Relaxed structures: Fm-3m ThGe(100) on Fm-3m NbN(100)

1 cell of ThGe(100) on 2 of NbN(100), with [01-1] along [001]; the film is strained by +2.5% and +2.5% in the plane and −0.4% along its normal. The learned potential PET-MAD placed the film on the substrate, for up to three pairs of terminations. DFT then relaxed up to 6 Å on each side of the interface, with the rest of the substrate held and the rest of the film rigid, and the same atoms of each slab alone.

The interface (4 Ge, 12 N, 12 Nb and 4 Th atoms), relaxed in r2SCAN+rVV10:
32
Lattice="3.1143 3.1143 0 -3.1143 3.1143 0 0 0 35.84" pbc="T T F"
N -3.106 3.116 6.538
N 0.008 3.116 6.538
Nb -1.551 1.558 6.813
Nb -1.551 4.672 6.813
Nb 0.001 0.001 8.735
Nb 0.001 3.116 8.735
N -1.556 1.559 8.923
N 1.558 1.559 8.923
N 0 0 11.089
Nb -1.557 1.557 11.089
Nb 1.557 1.557 11.089
N 0 3.114 11.089
N 1.55 4.501 13.141
Nb -2.968 3.089 13.287
Nb -0.154 3.085 13.286
N 1.553 1.663 13.374
Nb -1.556 1.702 15.283
N -0.06 0.066 15.497
N 0.048 3.188 15.496
Nb 1.544 1.564 15.725
N -1.553 1.627 17.399
Nb -2.977 3.246 17.709
Nb -0.103 3.201 17.706
N 1.594 1.767 17.902
Ge -1.502 1.777 20.052
Th 1.604 1.758 20.33
Th -1.492 1.814 23.349
Ge 1.624 1.812 23.344
Ge -1.493 1.817 26.345
Th 1.624 1.813 26.339
Th -1.492 1.812 29.256
Ge 1.626 1.815 29.419

The slab of Fm-3m NbN(100) alone (12 N and 12 Nb atoms), relaxed in r2SCAN+rVV10:
24
Lattice="3.1143 3.1143 0 -3.1143 3.1143 0 0 0 25.6" pbc="T T F"
N -3.106 3.116 7.157
N 0.008 3.116 7.157
Nb -1.551 1.558 7.432
Nb -1.551 4.672 7.432
Nb 0.001 0.001 9.355
Nb 0.001 3.116 9.355
N -1.556 1.559 9.542
N 1.558 1.559 9.542
N 0 0 11.708
Nb -1.557 1.557 11.708
Nb 1.557 1.557 11.708
N 0 3.114 11.708
Nb 0.003 3.274 13.85
Nb 0.003 6.07 13.85
N -1.41 1.563 13.915
N 1.416 1.554 13.916
Nb 1.554 1.684 16.129
N -2.984 3.122 16.054
N -0.133 3.11 16.053
Nb 1.557 4.548 16.127
Nb 0.036 3.12 18.11
Nb 3.09 3.115 18.111
N -1.551 1.574 18.446
N -1.552 4.661 18.447

The strained slab of Fm-3m ThGe(100) alone (4 Ge and 4 Th atoms), relaxed in r2SCAN+rVV10:
8
Lattice="3.1143 3.1143 0 -3.1143 3.1143 0 0 0 22.4" pbc="T T F"
Ge -1.251 1.526 6.658
Th -1.251 4.64 6.765
Th -1.252 1.525 9.681
Ge -1.252 4.64 9.697
Ge -1.253 1.528 12.702
Th -1.25 4.638 12.696
Th -1.251 1.523 15.613
Ge -1.248 4.64 15.776
